Relaxed structures from a DFT study of these cases:
- W on In's site with added H near the interface of amorphous Al2O3 on amorphous In3GaZn2O8
- W on In's site near the interface of amorphous Al2O3 on amorphous In3GaZn2O8

They can include metastable forms and reference structures, such as a clean host or a free molecule. Learned potentials proposed many of the starting structures, and made any amorphous part.

A periodic cell (Al52Ga10HIn29O158WZn20, net moment 2 μB), relaxed in HSE06:
271
Lattice="11 0 0 0 11 0 0 0 26.1985" pbc="T T T"
O 7.538 9.47 0.237
O 0.343 10.057 0.198
In 8.238 3.512 0.401
In 2.57 3.729 0.637
O 5.529 7.159 0.585
Zn 6.927 0.229 0.807
Zn 3.624 0.333 0.785
O 9.272 5.156 0.974
Ga 5.728 5.272 1.019
O 5.985 3.182 1.135
In 3.469 7.453 1.078
O 1.317 7.697 1.139
In 9.377 9.09 1.083
O 3.861 5.2 1.395
In 0.12 5.99 1.421
Zn 0.026 2.474 1.615
O 9.161 2.258 1.74
O 3.264 9.652 1.721
O 3.294 2.04 1.92
Zn 1.331 9.693 1.949
O 1.044 4.01 2.274
O 5.822 0.172 2.4
O 9.409 7.492 2.401
O 0.828 0.826 2.522
O 8.83 10.501 2.584
O 6.544 5.609 2.696
Zn 8.482 5.701 2.671
In 5.34 2.154 2.788
O 3.895 7.232 3.131
Ga 10.324 0.116 3.447
Ga 2.309 1.521 3.448
Zn 4.053 5.166 3.393
Zn 8.838 2.695 3.579
O 0.502 6.504 3.61
In 4.23 9.412 3.57
O 0.224 9.458 3.607
O 7.119 1.954 3.996
O 9.428 4.484 3.994
O 6.149 8.893 3.983
Ga 10.136 7.747 4.109
In 7.213 10.677 4.12
O 4.652 3.503 4.235
Zn 2.25 7.095 4.22
O 3.404 0.271 4.27
In 0.615 4.444 4.341
In 6.409 6.884 4.458
O 9.993 1.427 4.645
O 1.741 2.581 4.847
O 2.617 5.281 4.822
O 8.481 7.125 4.996
O 2.892 8.643 5.199
Zn 1.141 9.469 5.386
O 6.811 4.951 5.611
In 6.259 2.859 5.657
O 8.621 10.168 5.75
O 6.164 0.341 5.9
O 10.715 8.165 5.868
Zn 4.167 0.345 6.046
In 8.887 5.047 6.002
In 3.223 3.82 6.088
O 5.352 7.085 6.226
O 10.997 4.884 6.313
In 9.107 1.051 6.522
Zn 1.143 1.612 6.481
O 4.492 2.192 6.633
O 8.091 2.968 6.751
O 1.251 10.69 6.832
In 8.732 8.401 6.881
Zn 0.265 6.633 7.05
In 3.757 8.053 7.059
Zn 5.929 5.569 7.263
O 10.613 1.857 7.585
O 9.245 6.495 7.635
O 4.241 10.063 7.622
O 2.085 2.954 7.655
O 1.569 7.864 7.835
In 6.387 10.662 7.849
O 4.336 4.537 7.856
Ga 0.872 9.576 8.22
O 8.113 0.769 8.404
O 7.198 8.814 8.366
In 3.963 2.55 8.65
In 7.879 2.955 8.849
O 6.852 4.902 8.944
O 4.003 7.166 8.878
O 10.135 9.333 8.911
In 0.398 3.134 8.953
O 5.406 0.969 9.292
Zn 8.646 5.744 9.301
O 9.564 3.998 9.633
In 3.82 10.53 9.677
In 4.72 5.442 9.838
Zn 2.289 7.547 9.761
O 1.828 9.766 9.823
O 2.795 1.364 9.942
In 9.023 0.033 10.165
O 10.575 1.42 10.415
In 6.84 8.325 10.419
O 1.567 3.9 10.47
Ga 10.298 8.231 10.451
O 4.507 3.413 10.58
O 0.586 6.978 10.638
O 8.734 7.182 10.656
Zn 1.186 0.406 10.784
O 7.797 2.145 10.812
O 4.743 9.107 10.845
Zn 5.881 1.955 11.003
O 7.461 10.166 11.135
O 5.773 6.632 11.247
O 3.178 6.533 11.309
Ga 2.819 2.842 11.425
In 9.545 2.828 11.657
O 10.3 9.664 11.653
In 1.413 5.47 11.911
O 1.967 1.396 12.288
H 6.868 5.142 12.275
W 4.422 7.726 12.265
Zn 9.059 6.191 12.38
O 10.396 4.522 12.471
O 5.405 1.231 12.722
O 7.692 4.838 12.685
Zn 6.276 10.503 12.686
O 2.822 4.117 12.806
O 6.093 8.544 12.907
O 10.073 1.582 13.359
Ga 10.137 9.111 13.397
In 2.613 9.552 13.493
O 8.898 7.705 13.575
Ga 0.898 1.462 13.726
O 3.906 7.162 13.902
O 0.763 8.408 13.902
Zn 3.938 4.791 14.137
O 0.906 5.706 14.069
Ga 5.879 2.115 14.226
Al 10.9 4.295 14.191
O 5.674 3.959 14.258
Al 7.506 4.281 14.399
O 7.692 2.496 14.519
In 7.185 8.403 14.63
O 1.432 10.956 14.57
O 0.92 2.98 14.749
O 6.652 10.462 14.684
O 9.557 10.029 14.912
O 9.375 4.606 15.011
Al 0.769 7.113 15.055
In 9.12 1.126 15.239
O 7.285 5.757 15.454
O 3.098 9.261 15.635
O 5.284 1.549 15.924
Al 3.717 7.595 15.939
O 4.09 5.723 15.968
O 10.253 7.252 15.985
O 5.648 7.666 16.012
Al 8.974 6.02 16.072
O 2.013 6.844 16.219
Al 1.899 10.462 16.241
Al 6.235 0.055 16.271
O 2.997 3.481 16.374
Al 9.822 8.987 16.352
Al 1.255 2.654 16.536
Al 5.782 5.837 16.482
O 8.129 8.435 16.636
O 10.396 2.097 16.68
Al 2.431 5.151 16.725
O 7.877 0.416 16.848
O 2.04 1.104 16.875
Al 4.552 2.845 16.963
O 0.369 9.687 16.953
O 0.646 4.328 17.079
O 5.771 4.149 17.261
O 5.545 9.851 17.375
Al 9.812 3.57 17.473
Al 6.579 8.278 17.517
O 8.91 5.141 17.596
O 8.075 2.88 17.9
O 3.893 7.753 17.898
O 6.644 6.399 18.02
Al 7.282 4.436 18.174
O 2.651 10.242 18.187
Al 7.94 1.225 18.402
Al 4.151 9.412 18.362
O 4.233 1.993 18.452
O 2.565 5.311 18.478
Al 2.559 1.118 18.701
Al 0.885 9.623 18.681
O 1.45 2.574 18.799
Al 2.733 6.967 18.975
Al 1.118 4.38 19.098
O 6.491 0.604 19.203
O 10.236 3.494 19.24
O 1.356 8.006 19.183
O 6.836 8.559 19.265
O 10.183 9.105 19.271
O 9.371 0.883 19.388
O 0.049 5.767 19.462
O 0.841 0.21 19.56
Al 10.927 1.848 19.559
Al 7.223 6.827 19.731
O 7.512 4.759 19.916
Al 10.683 7.453 19.919
Al 5.081 1.549 19.981
Al 9.447 5.063 19.978
O 8.936 6.832 20.045
O 4.547 9.381 20.151
Al 6.388 10.012 20.321
Al 9.499 10.351 20.276
O 3.361 0.887 20.403
O 3.448 6.793 20.57
O 1.841 4.323 20.913
O 5.939 6.415 20.901
O 5.91 2.853 20.97
O 7.989 10.226 21.081
O 0.466 1.901 21.288
Al 6.132 4.654 21.341
Al 4.832 7.786 21.322
O 5.569 0.387 21.406
Al 0.974 0.193 21.478
Al 3.796 10.498 21.492
O 0.155 7.441 21.632
O 2.086 9.827 21.552
O 9.835 4.659 21.652
Al 2.943 5.51 21.657
O 10.431 10.407 21.743
O 6.174 8.819 21.969
Al 1.371 3.111 22.102
O 4.358 4.581 22.215
Al 6.504 1.702 22.308
Al 1.697 8.165 22.401
Al 0.107 5.771 22.541
O 3.621 8.29 22.59
O 8.163 2.3 22.689
Al 7.558 9.598 22.669
O 7.176 4.861 22.842
O 1.885 6.315 22.812
O 2.754 2.42 23.016
Al 8.809 4.1 22.982
O 0.629 4.057 23.339
O 3.967 10.927 23.298
O 1.017 0.412 23.443
Al 10.449 10.008 23.442
Al 4.136 3.402 23.518
O 8.972 8.912 23.475
O 7.024 0.094 23.57
O 5.578 2.391 23.686
O 9.814 5.902 23.781
Al 2.642 0.868 23.897
O 0.729 8.804 23.863
O 4.988 6.446 24.059
Al 6.53 5.768 24.238
Al 4.118 7.905 24.218
Al 8.537 1.514 24.261
Al 5.402 10.803 24.338
Al 9.223 7.39 24.422
O 9.825 0.332 24.562
O 9.326 3.361 24.598
O 7.526 7.124 24.835
O 5.357 9.101 24.807
Al 0.053 3.846 24.968
O 4 3.382 25.295
O 2.785 8.036 25.34
Al 0.522 0.603 25.375
O 2.338 0.636 25.571
O 7.449 1.788 25.646
Al 5.67 2.568 25.588
O 6.577 4.615 25.576
Al 0.984 8.401 25.626
O 5.173 0.758 25.813
O 10.226 7.787 25.8
Al 6.514 8.213 25.818
O 0.422 2.325 25.86
O 1.024 4.927 25.963

A periodic cell (Al52Ga10In30O158Zn20), relaxed in r2SCAN:
270
Lattice="11 0 0 0 11 0 0 0 26.1985" pbc="T T T"
O 0.388 10.129 0.192
In 8.334 3.497 0.301
O 7.552 9.444 0.252
In 2.557 3.772 0.589
O 5.605 7.111 0.621
Zn 6.9 0.199 0.806
Zn 3.574 0.374 0.755
O 9.265 5.186 0.995
Ga 5.762 5.222 1.056
In 3.522 7.45 1.092
In 9.416 9.143 1.114
O 5.968 3.17 1.154
O 1.37 7.771 1.172
O 3.879 5.21 1.421
In 0.122 6.069 1.419
Zn 0.064 2.5 1.551
O 9.204 2.256 1.702
O 3.303 9.704 1.718
O 3.311 2.08 1.883
Zn 1.364 9.737 1.944
O 1.063 4.02 2.264
O 9.454 7.504 2.434
O 5.873 0.1 2.45
O 0.87 0.851 2.531
O 8.875 10.547 2.594
Zn 8.468 5.726 2.685
In 5.333 2.112 2.803
O 6.534 5.61 2.786
O 3.997 7.284 3.155
Ga 2.344 1.599 3.423
Zn 4.166 5.192 3.409
Ga 10.368 0.154 3.483
Zn 8.909 2.756 3.52
In 4.322 9.494 3.545
O 0.612 6.552 3.616
O 0.258 9.485 3.621
O 7.187 2.006 3.908
O 9.47 4.535 4.008
Ga 10.217 7.755 4.136
In 7.306 10.717 4.144
O 3.595 0.452 4.207
O 6.175 8.952 4.242
O 4.711 3.513 4.254
In 0.69 4.484 4.313
Zn 2.366 7.152 4.275
O 10.034 1.5 4.644
In 6.438 6.92 4.596
O 2.716 5.321 4.83
O 1.798 2.617 4.855
O 8.565 7.163 5.045
O 2.995 8.753 5.188
Zn 1.227 9.507 5.348
In 6.383 2.924 5.602
O 6.864 5.035 5.689
O 8.803 10.164 5.661
O 6.372 0.56 5.936
O 10.894 8.121 5.903
Zn 4.308 0.586 5.976
In 8.994 5.062 6.041
In 3.241 3.885 6.157
O 0.139 4.893 6.301
Zn 1.152 1.622 6.447
O 5.237 7.001 6.37
In 9.126 1.037 6.518
O 4.651 2.4 6.722
O 8.187 3.012 6.744
O 1.195 10.696 6.816
In 8.922 8.429 6.913
Zn 0.45 6.608 7.075
In 3.927 8.334 7.147
Zn 5.904 5.479 7.345
O 10.62 1.932 7.536
O 4.245 10.366 7.474
O 2.135 2.874 7.643
O 9.374 6.447 7.658
O 1.882 7.822 7.871
In 6.388 10.75 7.882
O 4.229 4.712 8.1
O 7.196 8.834 8.075
Ga 0.938 9.52 8.175
O 8.185 0.75 8.45
In 3.927 2.494 8.717
O 10.212 9.105 8.72
In 8.007 2.888 8.864
O 6.915 4.758 8.926
In 0.413 2.96 9.068
O 5.383 0.938 9.345
Zn 8.704 5.692 9.302
O 4.52 8.447 9.375
O 9.617 3.995 9.737
Zn 2.358 7.685 9.842
O 1.776 9.727 9.827
In 3.86 10.433 9.885
O 2.776 1.264 9.981
In 4.91 5.167 10.057
In 6.697 8.304 10.055
O 1.756 3.768 10.357
Ga 10.24 8.165 10.367
In 8.857 0.146 10.459
O 10.549 1.408 10.46
O 8.611 7.254 10.47
O 0.624 7.004 10.602
O 4.566 3.217 10.67
Zn 1.129 0.367 10.761
O 7.843 2.074 10.857
O 3.275 6.352 10.944
O 7.051 10.192 10.869
Zn 5.951 1.813 11.054
O 6.067 6.523 11.073
Ga 2.849 2.686 11.503
O 10.095 9.598 11.591
In 1.481 5.364 11.684
In 9.387 3.124 11.861
O 3.828 9.614 11.95
Zn 7.902 6.446 12.191
In 4.499 7.514 12.239
O 1.949 1.254 12.334
O 10.881 4.383 12.598
O 7.981 4.58 12.613
O 5.293 1.196 12.733
Zn 5.854 10.335 12.664
O 2.845 4.089 12.759
O 6.258 8.415 12.785
O 9.953 1.496 13.294
Ga 10.031 8.934 13.343
O 8.771 7.581 13.534
In 2.533 9.482 13.608
Ga 0.761 1.362 13.682
O 0.702 8.222 13.753
O 3.408 7.55 13.966
Ga 5.855 2.075 14.217
O 5.646 3.924 14.184
Al 7.515 4.23 14.278
Al 0.064 4.25 14.332
Zn 3.791 4.492 14.309
O 7.658 2.445 14.523
In 7.19 8.492 14.628
O 6.467 10.471 14.638
O 1.258 10.839 14.566
O 0.893 2.784 14.8
O 1.246 5.451 14.789
O 9.47 9.923 14.844
O 9.47 4.504 15.062
Al 0.822 7.116 15.131
In 9.091 1.086 15.23
O 7.279 5.695 15.371
O 3.171 9.461 15.675
O 4.012 5.793 15.828
Al 3.693 7.692 15.84
O 5.214 1.568 15.924
O 10.219 7.246 15.928
O 5.633 7.682 15.934
Al 8.974 5.951 15.992
Al 6.142 0.063 16.25
O 2.953 3.53 16.27
Al 9.768 8.963 16.349
Al 1.842 10.484 16.262
Al 5.729 5.846 16.372
O 1.996 7.136 16.414
Al 2.258 5.249 16.505
Al 1.203 2.611 16.58
O 10.34 2.011 16.747
O 8.081 8.464 16.657
O 7.808 0.388 16.808
O 2.055 1.103 16.868
Al 4.479 2.878 16.941
O 0.309 9.698 16.951
O 0.538 4.264 17.114
O 5.693 4.183 17.204
Al 9.745 3.556 17.436
O 5.514 9.868 17.383
Al 6.509 8.269 17.499
O 8.861 5.146 17.566
O 7.989 2.874 17.855
O 3.974 7.772 17.883
O 6.6 6.399 17.965
Al 7.224 4.457 18.113
O 2.599 10.23 18.221
O 2.5 5.313 18.313
Al 7.894 1.214 18.361
O 4.179 2.02 18.44
Al 4.12 9.427 18.358
Al 2.523 1.105 18.704
Al 0.841 9.601 18.683
O 1.398 2.55 18.763
Al 2.711 6.963 18.823
Al 1.107 4.381 19.015
O 6.455 0.597 19.208
O 10.138 3.468 19.243
O 1.329 7.986 19.178
O 6.81 8.556 19.255
O 10.148 9.085 19.28
O 9.306 0.862 19.385
Al 10.862 1.842 19.533
O 0.028 5.729 19.501
O 0.787 0.2 19.559
Al 7.202 6.821 19.682
Al 5.043 1.548 19.944
O 7.465 4.748 19.878
Al 10.662 7.429 19.918
Al 9.411 5.034 19.989
O 8.91 6.812 20.04
O 4.53 9.396 20.153
Al 6.373 10.002 20.317
Al 9.465 10.336 20.278
O 3.339 0.883 20.401
O 3.442 6.782 20.451
O 1.88 4.281 20.817
O 5.874 2.857 20.928
O 5.928 6.42 20.874
O 7.965 10.197 21.106
Al 4.8 7.78 21.248
O 0.435 1.907 21.269
Al 6.101 4.668 21.289
O 5.545 0.382 21.426
Al 0.941 0.195 21.46
Al 2.947 5.503 21.543
Al 3.777 10.491 21.498
O 0.12 7.447 21.64
O 2.068 9.831 21.559
O 9.749 4.685 21.717
O 10.406 10.402 21.75
Al 1.406 3.101 22.04
O 6.143 8.785 21.973
Al 6.419 1.732 22.247
O 4.354 4.592 22.171
Al 1.695 8.15 22.378
Al 0.138 5.768 22.529
O 3.623 8.251 22.565
O 8.117 2.146 22.684
O 1.921 6.309 22.722
Al 7.56 9.491 22.668
O 7.149 4.78 22.808
Al 8.711 3.878 22.894
O 2.788 2.401 22.958
O 0.702 4.071 23.273
O 3.948 10.886 23.328
O 0.997 0.424 23.447
Al 10.469 9.979 23.443
Al 4.13 3.426 23.493
O 9.001 8.854 23.482
O 5.571 2.386 23.674
O 7.034 10.962 23.654
Al 2.634 0.883 23.88
O 0.76 8.795 23.872
O 10.158 5.958 23.989
O 5.017 6.386 24.099
Al 8.344 1.203 24.222
Al 6.566 5.705 24.229
Al 4.131 7.844 24.191
Al 5.374 10.73 24.371
O 9.292 3.517 24.54
Al 9.312 7.369 24.478
O 9.798 0.279 24.569
O 7.593 7.053 24.827
O 5.372 9.028 24.822
Al 10.991 4.106 24.871
Al 0.485 0.708 25.343
O 4.006 3.406 25.273
O 2.821 8.023 25.344
O 2.314 0.765 25.567
O 7.443 1.749 25.648
Al 5.675 2.59 25.591
O 6.592 4.547 25.57
Al 1.031 8.44 25.64
O 5.169 0.74 25.824
O 0.364 2.46 25.786
Al 6.564 8.152 25.813
O 10.26 7.839 25.88
O 1.055 5.038 25.964
